Relaxed point defects in MgSnN2 (P-4m2)

Each is one defect in a periodic cell, named by the atoms that it adds and removes. Nearby atoms may have rearranged, and its site needn't be the most stable one. Unless it was free, the lattice is the bulk crystal's, which may come from another functional.

N in place of one Sn atom (Mg16N33Sn15, charge -2, atomic moments summing to 0.6 μB), loosely relaxed in r2SCAN+rVV10:
64
Lattice="0 0 -9.7053 6.743 6.743 -4.8526 6.743 -6.743 -4.8526" pbc="T T T"
N 8.431 -3.378 -15.762
N 8.443 -0.015 -15.772
N 11.802 0.004 -15.769
N 8.444 3.387 -15.77
Mg 10.12 -0.014 -14.551
Mg 10.009 -3.441 -14.427
N 6.544 -5.055 -13.555
N 6.725 -1.671 -13.358
N 10.118 1.688 -13.356
N 6.725 5.048 -13.356
N 10.089 -1.718 -13.346
N 6.745 1.69 -13.325
Sn 5.117 -5.058 -12.214
Sn 8.404 -1.848 -12.117
Sn 5.057 -1.677 -12.104
Sn 5.076 1.686 -12.073
Sn 8.445 1.696 -12.105
Sn 5.053 5.045 -12.104
N 8.542 -3.879 -11.011
N 8.435 -0.066 -10.951
N 11.783 -0.041 -10.974
N 5.064 -3.379 -10.917
N 1.687 0.005 -10.91
N 8.433 3.466 -10.95
N 5.006 0.013 -10.839
N 5.003 3.358 -10.837
Mg 6.779 -6.646 -9.771
Mg 6.788 -3.473 -9.778
Mg 3.383 -3.36 -9.704
Mg 6.774 -0.016 -9.717
Mg 10.125 -0.011 -9.722
Mg 13.45 0.019 -9.713
Mg 6.772 3.39 -9.716
Mg 3.271 0.067 -9.581
N 6.791 -1.742 -8.552
N 6.746 -5.057 -8.468
N 3.357 -1.656 -8.501
N 10.124 -1.733 -8.522
N 6.862 1.687 -8.541
N 10.095 1.686 -8.511
N 6.787 5.113 -8.549
N 2.581 1.665 -8.091
Sn 5.038 1.687 -7.464
Sn 5.054 -5.055 -7.261
Sn 5.077 -1.661 -7.331
Sn 8.446 -1.702 -7.286
Sn 1.671 -1.522 -7.286
Sn 8.466 1.687 -7.281
Sn 5.07 5.034 -7.33
N 2.058 1.664 -6.896
N 1.785 0.442 -6.164
N 5.04 -3.328 -6.121
N 5.097 0.032 -6.122
N 5.099 3.341 -6.122
Mg 3.383 -3.357 -4.868
Mg 6.708 -3.386 -4.859
Mg 6.754 0.014 -4.862
Mg 3.447 0.065 -4.875
Mg 3.449 3.298 -4.878
Mg 6.754 3.362 -4.863
N 3.382 -1.642 -3.665
N 3.41 1.683 -3.599
Sn 1.701 -1.671 -2.433
Sn 1.692 1.686 -2.419
